Relaxed structures from a DFT study of gaseous YH(OMe)2; name: hydridodimethoxoyttrium

They can include metastable forms and fragments. An ion may have rearranged or come apart. Learned potentials proposed many of the starting structures.

The neutral form of YH(OMe)2 (2 C, 7 H, 2 O and 1 Y atoms, singlet), relaxed in ωB97X-D3(BJ):
12
pbc="F F F"
Y -0.763 -0.909 -0.434
H -2.008 -2.364 -1.124
C 0.126 -0.8 2.856
O -0.276 -0.9 1.523
H 1.199 -0.583 2.929
H -0.068 -1.735 3.395
H -0.414 0.005 3.37
C 0.459 1.489 -2.527
O -0.076 0.475 -1.731
H 1.214 2.067 -1.979
H 0.934 1.072 -3.423
H -0.326 2.182 -2.855

The cation of YH(OMe)2 (2 C, 7 H, 2 O and 1 Y atoms, charge +1, doublet), relaxed in ωB97X-D3(BJ):
12
pbc="F F F"
Y -0.738 1.953 0.43
H -1.29 0.126 2.72
C 0.85 0.682 -2.226
O 0.175 1.195 -1.087
H 0.267 -0.131 -2.663
H 0.974 1.473 -2.968
H 1.834 0.309 -1.933
C -0.386 -1.207 1.534
O -0.89 0.137 1.841
H 0.367 -1.48 2.271
H -1.22 -1.908 1.538
H 0.057 -1.149 0.543

The anion of YH(OMe)2 (2 C, 7 H, 2 O and 1 Y atoms, charge -1, doublet), relaxed in ωB97X-D3(BJ):
12
pbc="F F F"
Y 0.795 -0.584 1.285
H 2.843 -0.822 1.109
C -0.75 -2.39 -1.176
O -0.097 -1.757 -0.139
H -1.374 -1.691 -1.757
H -0.04 -2.854 -1.88
H -1.415 -3.189 -0.81
C -0.001 2.686 0.665
O 0.371 1.401 1.002
H 0.869 3.297 0.374
H -0.492 3.201 1.507
H -0.707 2.701 -0.181

The neutral form of YH(OMe) (1 C, 4 H, 1 O and 1 Y atoms, doublet), relaxed in ωB97X-D3(BJ):
7
pbc="F F F"
Y -1.109 -0.459 -1.934
H 0.245 -0.29 -3.389
C 0.195 0.16 1.107
O -0.428 -0.116 -0.115
H 0.738 1.11 1.058
H 0.908 -0.632 1.363
H -0.548 0.227 1.91

The cation of YH(OMe) (1 C, 4 H, 1 O and 1 Y atoms, charge +1, singlet), relaxed in ωB97X-D3(BJ):
7
pbc="F F F"
Y -1.192 -0.514 -1.866
H 0.213 -0.242 -3.14
C 0.229 0.167 1.061
O -0.455 -0.143 -0.151
H 0.815 1.076 0.92
H 0.892 -0.66 1.319
H -0.502 0.316 1.857

The anion of YH(OMe) (1 C, 4 H, 1 O and 1 Y atoms, charge -1, singlet), relaxed in ωB97X-D3(BJ):
7
pbc="F F F"
Y -1.172 -0.432 -1.948
H 0.264 -0.329 -3.417
C 0.196 0.158 1.105
O -0.374 -0.09 -0.13
H 0.732 1.119 1.113
H 0.918 -0.625 1.379
H -0.564 0.198 1.898
